Relaxed structures: Pa-3 MgTe2(100) on P3221 SiO2(10-11)

2 cells of MgTe2(100) on 3 of SiO2(10-11), with [011] along [1-10-1]; the film is strained by +3.8% and −2.9% in the plane and −0.1% along its normal. The learned potential PET-MAD placed the film on the substrate, for up to three pairs of terminations. DFT then relaxed up to 6 Å on each side of the interface, with the rest of the substrate held and the rest of the film rigid, and the same atoms of each slab alone.

The interface (28 Mg, 108 O, 54 Si and 56 Te atoms), relaxed in r2SCAN+rVV10:
246
Lattice="-7.311 -6.8404 0 7.311 -6.8404 0 0 0 57.6" pbc="T T F"
O -0.618 -11.086 6.586
O -3.055 -4.245 6.586
O 1.819 -4.245 6.586
Si -1.241 -10.576 7.879
Si -3.678 -3.736 7.879
Si 1.196 -3.736 7.879
O -1.223 -8.845 8.078
O 3.651 -8.845 8.078
O 1.214 -2.004 8.078
O -2.802 -10.886 8.266
O 2.072 -10.886 8.266
O -0.365 -4.046 8.266
Si -1.845 -7.809 9.041
Si 3.029 -7.809 9.041
Si 0.592 -0.969 9.041
O -6.16 -6.359 9.137
O -1.286 -6.359 9.137
O 3.588 -6.359 9.137
Si 1.095 -11.535 9.328
O -0.416 -11.012 9.274
Si -1.342 -4.695 9.328
Si 3.532 -4.695 9.328
O -2.853 -4.172 9.274
O 2.021 -4.172 9.274
O -3.141 -8.167 9.883
O 1.733 -8.167 9.883
O -0.704 -1.326 9.883
O 1.631 -11.27 10.835
O -0.806 -4.429 10.835
O 4.068 -4.429 10.835
Si -3.751 -7.775 11.357
Si 1.123 -7.775 11.357
Si 5.997 -7.775 11.357
O -5.261 -8.377 11.452
O -0.387 -8.377 11.452
O 4.487 -8.377 11.452
O -3.767 -6.181 11.46
O 1.107 -6.181 11.46
O 5.981 -6.181 11.46
Si -4.716 -4.979 11.986
Si 0.158 -4.979 11.986
Si 5.032 -4.979 11.986
O -1.33 -10.636 12.532
O -2.799 -8.429 12.473
O 2.075 -8.429 12.473
O -3.767 -3.795 12.532
O 1.107 -3.795 12.532
O -0.362 -1.588 12.473
Si -1.305 -9.024 12.658
Si 3.569 -9.024 12.658
Si 1.132 -2.183 12.658
O -5.636 -5.576 13.168
O -0.762 -5.576 13.168
O 4.112 -5.576 13.168
O -0.762 -8.64 14.127
O 4.112 -8.64 14.127
O 1.675 -1.8 14.127
Si 1.132 -12.033 14.637
Si -1.305 -5.192 14.637
Si 3.569 -5.192 14.637
O -0.345 -12.648 14.832
O 1.107 -10.421 14.763
O -2.782 -5.807 14.832
O 2.092 -5.807 14.832
O -1.33 -3.581 14.763
O 3.544 -3.581 14.763
Si -4.701 -9.226 15.308
Si 0.173 -9.226 15.308
Si -2.264 -2.385 15.308
O -5.219 -5.804 15.785
O -0.345 -5.804 15.785
O 4.529 -5.804 15.785
O -3.767 -8.031 15.853
O 1.107 -8.031 15.853
O 5.981 -8.031 15.853
Si -3.742 -6.419 15.98
Si 1.132 -6.419 15.98
Si 6.006 -6.419 15.98
O -0.762 -9.812 16.49
O 4.112 -9.812 16.49
O 1.675 -2.971 16.49
O -0.762 -12.876 17.448
O -3.199 -6.035 17.448
O 1.675 -6.035 17.448
Si -1.305 -9.428 17.958
Si 3.569 -9.428 17.958
Si 1.132 -2.588 17.958
O -6.204 -7.816 18.085
O -1.33 -7.816 18.085
O 3.544 -7.816 18.085
O -2.782 -10.043 18.153
O 2.092 -10.043 18.153
O -0.345 -3.202 18.153
Si 0.173 -13.462 18.63
Si -2.264 -6.621 18.63
Si 2.61 -6.621 18.63
O -0.345 -10.04 19.106
O -2.782 -3.2 19.106
O 2.092 -3.2 19.106
O 1.107 -12.267 19.175
O -1.33 -5.426 19.175
O 3.544 -5.426 19.175
Si 1.132 -10.655 19.301
Si -1.305 -3.814 19.301
Si 3.569 -3.814 19.301
O -3.199 -7.207 19.811
O 1.675 -7.207 19.811
O 6.549 -7.207 19.811
O -3.199 -10.271 20.77
O 1.675 -10.271 20.77
O -0.762 -3.431 20.77
Si -3.689 -6.798 21.31
Si 1.177 -6.79 21.293
Si 6.053 -6.813 21.287
O -1.26 -12.036 21.351
O -3.762 -5.188 21.447
O 1.147 -5.177 21.363
O 4.575 -7.415 21.462
O -5.16 -7.379 21.599
O -0.276 -7.396 21.606
Si -2.195 -10.849 21.892
Si 0.225 -3.981 21.923
Si 2.6 -10.832 21.978
O -1.261 -9.663 22.43
O 3.556 -9.627 22.446
O -2.695 -7.409 22.421
O 2.16 -7.37 22.423
O 1.179 -2.783 22.398
O -0.298 -0.558 22.445
Si 3.613 -8.028 22.605
Si -1.258 -8.07 22.698
Si 1.163 -1.2 22.693
O 4.208 -4.621 23.087
O 1.644 -11.336 23.198
O -0.667 -4.515 23.154
O 4.154 -7.643 24.063
O -0.801 -7.864 24.245
O -5.698 -7.81 24.234
Si 3.616 -4.021 24.447
O -3.506 -9.263 24.478
Si -1.206 -3.978 24.58
Si 1.266 -10.882 24.712
O 2.074 -4.368 24.68
O -2.755 -4.349 24.73
O -1.09 -2.363 24.661
O 1.407 -9.262 24.768
O -0.281 -11.145 25.132
O -3.476 -6.758 25.113
Si -4.387 -8.069 25.165
Si 5.25 -8.015 25.19
Si 0.432 -8.073 25.273
O 1.296 -6.729 25.289
O 6.199 -6.702 25.351
O 4.447 -4.678 25.699
O -0.294 -4.646 25.745
Si -3.531 -5.293 25.811
Si 1.229 -5.191 25.793
O -5.099 -4.785 25.779
Si -1.308 -12.067 25.967
O -2.873 -5.258 27.228
Te 4.049 -8.207 27.34
O 1.854 -5.075 27.261
O -1.356 -11.971 27.559
Te -4.507 -8.52 27.66
Mg 3.806 -4.681 27.727
Te 0.392 -8.4 27.892
Te -0.059 -1.415 27.985
Mg -2.937 -3.912 28.496
Mg 0.82 -5.67 28.848
Mg -0.51 -12.149 29.299
Te -1.527 -9.449 29.712
Te -0.533 -3.409 29.857
Te -5.003 -4.827 30.066
Te 3.161 -5.835 30.218
Te 2.742 -9.033 31.145
Te -0.947 -6.364 31.732
Te -4.681 -8.296 31.771
Te 6.252 -6.391 31.916
Mg -0.242 -9.06 32.482
Mg -3.859 -5.704 32.645
Mg -0.088 -2.172 32.609
Mg 3.411 -5.468 32.846
Te 0.633 -11.661 33.42
Te -3.027 -9.782 33.419
Te 0.633 -4.821 33.42
Te -3.027 -2.941 33.419
Te 0.635 -8.243 35.346
Te 0.635 -1.403 35.346
Te -3.029 -6.361 35.351
Te 4.282 -6.361 35.351
Mg -0.202 -12.431 36.141
Mg -3.856 -9.009 36.144
Mg 3.455 -9.009 36.144
Mg -0.202 -5.59 36.141
Te -1.033 -9.778 36.935
Te -4.687 -4.815 36.937
Te 2.624 -4.815 36.937
Te -1.033 -2.938 36.935
Te -4.685 -8.238 38.865
Te 2.626 -8.238 38.865
Te -1.032 -6.358 38.867
Te 6.279 -6.358 38.867
Mg -0.199 -9.011 39.658
Mg -3.855 -5.589 39.659
Mg 3.456 -5.589 39.659
Mg -0.199 -2.171 39.658
Te 0.633 -11.661 40.455
Te -3.027 -9.782 40.454
Te 0.633 -4.821 40.455
Te -3.027 -2.941 40.454
Te 0.635 -8.243 42.382
Te -3.029 -6.361 42.387
Te 4.282 -6.361 42.387
Te 0.635 -1.403 42.382
Mg -0.202 -12.431 43.176
Mg -3.856 -9.009 43.18
Mg 3.455 -9.009 43.18
Mg -0.202 -5.59 43.176
Te -1.033 -9.778 43.971
Te -4.687 -4.815 43.973
Te 2.624 -4.815 43.973
Te -1.033 -2.938 43.971
Te -4.685 -8.238 45.9
Te 2.626 -8.238 45.9
Te -1.032 -6.358 45.902
Te 6.279 -6.358 45.902
Mg -0.159 -8.971 46.729
Mg -3.817 -5.624 46.734
Mg 3.494 -5.624 46.734
Mg -0.159 -2.131 46.729
Te 0.674 -11.646 47.417
Te -2.98 -9.794 47.411
Te 0.674 -4.805 47.417
Te -2.98 -2.954 47.411
Te 0.53 -8.238 49.552
Te -3.123 -6.365 49.556
Te 4.188 -6.365 49.556
Te 0.53 -1.397 49.552
Mg -0.224 -12.302 50
Mg -3.876 -9.139 49.998
Mg 3.435 -9.139 49.998
Mg -0.224 -5.462 50
Te -1.179 -9.825 51.065
Te -4.832 -4.774 51.062
Te 2.479 -4.774 51.062
Te -1.179 -2.984 51.065

The strained slab of Pa-3 MgTe2(100) alone (28 Mg and 56 Te atoms), relaxed in r2SCAN+rVV10:
84
Lattice="-7.311 -6.8404 0 7.311 -6.8404 0 0 0 35.84" pbc="T T F"
Te 0.76 -8.212 6.515
Te -2.895 -6.421 6.514
Te 4.417 -6.42 6.515
Te 0.761 -1.37 6.516
Mg -0.197 -12.575 7.585
Mg -3.848 -8.9 7.58
Mg 3.463 -8.899 7.581
Mg -0.198 -5.737 7.585
Te -0.949 -9.8 8.026
Te -4.603 -4.835 8.03
Te 2.708 -4.835 8.03
Te -0.948 -2.961 8.026
Te -4.746 -8.242 10.163
Te 2.566 -8.243 10.162
Te -1.089 -6.392 10.171
Te 6.222 -6.392 10.172
Mg -0.255 -9.064 10.848
Mg -0.255 -2.223 10.848
Mg -3.91 -5.569 10.851
Mg 3.4 -5.569 10.851
Te 0.618 -11.675 11.68
Te -3.042 -9.796 11.679
Te 0.618 -4.835 11.68
Te -3.042 -2.955 11.679
Te 0.62 -8.257 13.606
Te -3.044 -6.375 13.611
Te 4.267 -6.375 13.611
Te 0.62 -1.417 13.606
Mg -0.217 -12.444 14.401
Mg -3.871 -9.022 14.404
Mg 3.44 -9.022 14.404
Mg -0.217 -5.604 14.401
Te -1.048 -9.792 15.195
Te -4.702 -4.829 15.197
Te 2.609 -4.829 15.197
Te -1.048 -2.952 15.195
Te -4.701 -8.251 17.125
Te 2.61 -8.251 17.125
Te -1.048 -6.372 17.127
Te 6.263 -6.372 17.127
Mg -0.214 -9.025 17.918
Mg -3.87 -5.603 17.919
Mg 3.441 -5.603 17.919
Mg -0.214 -2.184 17.918
Te 0.618 -11.675 18.715
Te -3.042 -9.796 18.714
Te 0.618 -4.835 18.715
Te -3.042 -2.955 18.714
Te 0.62 -8.257 20.642
Te -3.044 -6.375 20.647
Te 4.267 -6.375 20.647
Te 0.62 -1.417 20.642
Mg -0.217 -12.444 21.437
Mg -3.871 -9.022 21.44
Mg 3.44 -9.022 21.44
Mg -0.217 -5.604 21.437
Te -1.048 -9.792 22.231
Te -4.702 -4.829 22.233
Te 2.609 -4.829 22.233
Te -1.048 -2.952 22.231
Te -4.701 -8.251 24.16
Te 2.61 -8.251 24.16
Te -1.048 -6.372 24.163
Te 6.263 -6.372 24.163
Mg -0.174 -8.985 24.989
Mg -3.833 -5.638 24.994
Mg 3.478 -5.638 24.994
Mg -0.174 -2.144 24.989
Te 0.659 -11.659 25.678
Te -2.995 -9.808 25.672
Te 0.659 -4.819 25.678
Te -2.995 -2.967 25.672
Te 0.515 -8.251 27.812
Te -3.138 -6.379 27.816
Te 4.173 -6.379 27.816
Te 0.515 -1.411 27.812
Mg -0.239 -12.316 28.26
Mg -3.892 -9.153 28.258
Mg 3.42 -9.153 28.258
Mg -0.239 -5.475 28.26
Te -1.195 -9.839 29.326
Te -4.848 -4.788 29.322
Te 2.463 -4.788 29.322
Te -1.195 -2.998 29.326

The interface (28 Mg, 108 O, 54 Si and 56 Te atoms), relaxed in r2SCAN+rVV10:
246
Lattice="-7.311 -6.8404 0 7.311 -6.8404 0 0 0 57.6" pbc="T T F"
O -4.094 -6.699 7.199
O 0.78 -6.699 7.199
O 5.654 -6.699 7.199
O -1.694 -8.196 7.346
O 3.18 -8.196 7.346
O 0.743 -1.355 7.346
Si -2.732 -6.988 7.809
Si 2.142 -6.988 7.809
Si 7.016 -6.988 7.809
O -3.172 -10.364 7.931
O 1.702 -10.364 7.931
O -0.735 -3.524 7.931
Si -1.994 -9.377 8.389
Si 2.88 -9.377 8.389
Si 0.443 -2.537 8.389
O 0.51 -12.634 8.544
O -1.927 -5.794 8.544
O 2.947 -5.794 8.544
Si 0.67 -11.102 8.937
Si -1.767 -4.262 8.937
Si 3.107 -4.262 8.937
O -0.741 -10.239 8.953
O -3.178 -3.399 8.953
O 1.696 -3.399 8.953
O -2.891 -8.199 9.388
O 1.983 -8.199 9.388
O -0.454 -1.358 9.388
O 1.455 -11.072 10.386
O -0.982 -4.232 10.386
O 3.892 -4.232 10.386
Si -3.702 -7.757 10.778
Si 1.172 -7.757 10.778
Si 6.046 -7.757 10.778
O -3.898 -6.143 10.757
O 0.976 -6.143 10.757
O 5.85 -6.143 10.757
O -5.158 -8.42 10.979
O -0.284 -8.42 10.979
O 4.59 -8.42 10.979
Si -4.792 -4.936 11.396
Si 0.082 -4.936 11.396
Si 4.956 -4.936 11.396
O -1.33 -10.636 11.975
O -2.744 -8.309 11.954
O 2.13 -8.309 11.954
O -3.767 -3.795 11.975
O 1.107 -3.795 11.975
O -0.307 -1.468 11.954
Si -1.305 -9.024 12.102
Si 3.569 -9.024 12.102
Si 1.132 -2.183 12.102
O -5.636 -5.576 12.612
O -0.762 -5.576 12.612
O 4.112 -5.576 12.612
O -0.762 -8.64 13.57
O 4.112 -8.64 13.57
O 1.675 -1.8 13.57
Si 1.132 -12.033 14.08
Si -1.305 -5.192 14.08
Si 3.569 -5.192 14.08
O 1.107 -10.421 14.207
O -1.33 -3.581 14.207
O 3.544 -3.581 14.207
O -0.345 -12.648 14.275
O -2.782 -5.807 14.275
O 2.092 -5.807 14.275
Si -4.701 -9.226 14.752
Si 0.173 -9.226 14.752
Si -2.264 -2.385 14.752
O -5.219 -5.804 15.228
O -0.345 -5.804 15.228
O 4.529 -5.804 15.228
O -3.767 -8.031 15.297
O 1.107 -8.031 15.297
O 5.981 -8.031 15.297
Si -3.742 -6.419 15.423
Si 1.132 -6.419 15.423
Si 6.006 -6.419 15.423
O -0.762 -9.812 15.933
O 4.112 -9.812 15.933
O 1.675 -2.971 15.933
O -0.762 -12.876 16.892
O -3.199 -6.035 16.892
O 1.675 -6.035 16.892
Si -1.305 -9.428 17.401
Si 3.569 -9.428 17.401
Si 1.132 -2.588 17.401
O -6.204 -7.816 17.528
O -1.33 -7.816 17.528
O 3.544 -7.816 17.528
O -2.782 -10.043 17.596
O 2.092 -10.043 17.596
O -0.345 -3.202 17.596
Si 0.173 -13.462 18.073
Si -2.264 -6.621 18.073
Si 2.61 -6.621 18.073
O -0.345 -10.04 18.55
O -2.782 -3.2 18.55
O 2.092 -3.2 18.55
O 1.107 -12.267 18.618
O -1.33 -5.426 18.618
O 3.544 -5.426 18.618
Si 1.132 -10.655 18.745
Si -1.305 -3.814 18.745
Si 3.569 -3.814 18.745
O -3.199 -7.207 19.255
O 1.675 -7.207 19.255
O 6.549 -7.207 19.255
O -3.199 -10.271 20.213
O 1.675 -10.271 20.213
O -0.762 -3.431 20.213
Si -3.724 -6.771 20.71
Si 1.14 -6.81 20.729
Si 6.036 -6.791 20.724
O -1.23 -12.013 20.756
O -3.683 -5.154 20.788
O -0.344 -7.41 20.882
O -5.223 -7.308 20.937
O 1.096 -5.2 20.901
O 4.544 -7.34 20.995
Si -2.183 -10.847 21.33
Si 2.675 -10.825 21.354
Si 0.201 -3.954 21.403
O -2.775 -7.401 21.847
O 1.189 -2.76 21.835
O -1.285 -9.636 21.879
O 3.592 -9.622 21.904
O 2.102 -7.426 21.88
O -0.341 -0.582 21.878
Si -1.302 -8.025 22.032
Si 3.585 -8.017 22.106
Si 1.156 -1.159 22.062
O 4.29 -4.676 22.54
O 1.808 -11.452 22.568
O -0.697 -4.378 22.683
O -0.772 -7.634 23.485
O -5.678 -7.676 23.56
O 4.088 -7.739 23.623
O -3.679 -9.363 23.869
Si 1.244 -11.086 24.024
Si 3.761 -4.119 23.953
O -0.11 -11.945 24.238
O 0.974 -9.518 24.156
O 2.365 -4.856 24.247
Si -1.129 -4.144 24.216
O -2.531 -4.897 24.468
O -1.36 -2.568 24.525
Si -4.678 -8.339 24.664
Si 0.12 -8.235 24.699
Si 4.902 -8.247 24.921
O 1.275 -7.116 24.959
O 4.799 -4.517 25.138
O 2.295 -11.531 25.184
O -3.765 -7.094 25.181
O -0.042 -4.792 25.23
Si 1.381 -5.562 25.302
Si -1.154 -12.175 25.43
Si -3.649 -5.528 25.429
O 5.753 -6.935 25.508
O 1.906 -2.255 25.831
O -0.75 -8.537 25.966
O 4.018 -8.539 26.243
Mg 4.775 -6.946 27.377
Mg 1.848 -2.674 27.625
Mg 3.163 -9.493 27.705
Mg -1.074 -8.859 27.741
Te 2.282 -5.559 27.652
Te -0.511 -11.735 27.792
Te -3.152 -5.317 27.921
Te -0.703 -3.638 28.38
Te -5.372 -7.064 29.044
Te 1.21 -8.047 29.265
Te -3.274 -8.993 29.432
Te 5.137 -8.513 29.606
Te 0.846 -10.168 31.365
Te 4.536 -5.361 31.407
Te 0.912 -3.457 31.393
Te -2.787 -5.302 31.529
Mg -5.489 -6.14 32.227
Mg -2.069 -9.526 32.298
Mg 1.74 -6.044 32.329
Mg -1.844 -2.745 32.321
Te -4.756 -8.749 33.046
Te 2.555 -8.749 33.046
Te -1.105 -6.869 33.045
Te 6.206 -6.869 33.045
Te -1.107 -10.289 34.978
Te -4.754 -5.331 34.973
Te 2.557 -5.331 34.973
Te -1.107 -3.449 34.978
Mg 1.721 -9.518 35.767
Mg -1.934 -6.096 35.771
Mg 5.377 -6.096 35.771
Mg 1.721 -2.678 35.767
Te -2.765 -8.743 36.563
Te 4.546 -8.743 36.563
Te -6.422 -6.866 36.562
Te 0.889 -6.866 36.562
Te 0.89 -10.286 38.493
Te -2.763 -5.325 38.491
Te 4.548 -5.325 38.491
Te 0.89 -3.445 38.493
Mg -1.933 -9.517 39.285
Mg -5.588 -6.098 39.284
Mg 1.723 -6.098 39.284
Mg -1.933 -2.677 39.285
Te -4.756 -8.749 40.082
Te 2.555 -8.749 40.082
Te -1.105 -6.869 40.08
Te 6.206 -6.869 40.08
Te -1.107 -10.289 42.013
Te -4.754 -5.331 42.008
Te 2.557 -5.331 42.008
Te -1.107 -3.449 42.013
Mg 1.721 -9.518 42.803
Mg -1.934 -6.096 42.806
Mg 5.377 -6.096 42.806
Mg 1.721 -2.678 42.803
Te -2.765 -8.743 43.599
Te 4.546 -8.743 43.599
Te -6.422 -6.866 43.597
Te 0.889 -6.866 43.597
Te 0.89 -10.286 45.529
Te -2.763 -5.325 45.527
Te 4.548 -5.325 45.527
Te 0.89 -3.445 45.529
Mg -1.895 -9.552 46.36
Mg -5.548 -6.058 46.355
Mg 1.763 -6.058 46.355
Mg -1.895 -2.712 46.36
Te -4.715 -8.733 47.044
Te 2.596 -8.733 47.044
Te -1.058 -6.881 47.038
Te 6.253 -6.881 47.038
Te -1.201 -10.293 49.182
Te -4.859 -5.325 49.179
Te 2.452 -5.325 49.179
Te -1.201 -3.453 49.182
Mg 1.698 -9.39 49.627
Mg -1.954 -6.227 49.624
Mg 5.357 -6.227 49.624
Mg 1.698 -2.549 49.627
Te -2.911 -8.702 50.689
Te 4.401 -8.702 50.689
Te -6.569 -6.912 50.692
Te 0.743 -6.912 50.692
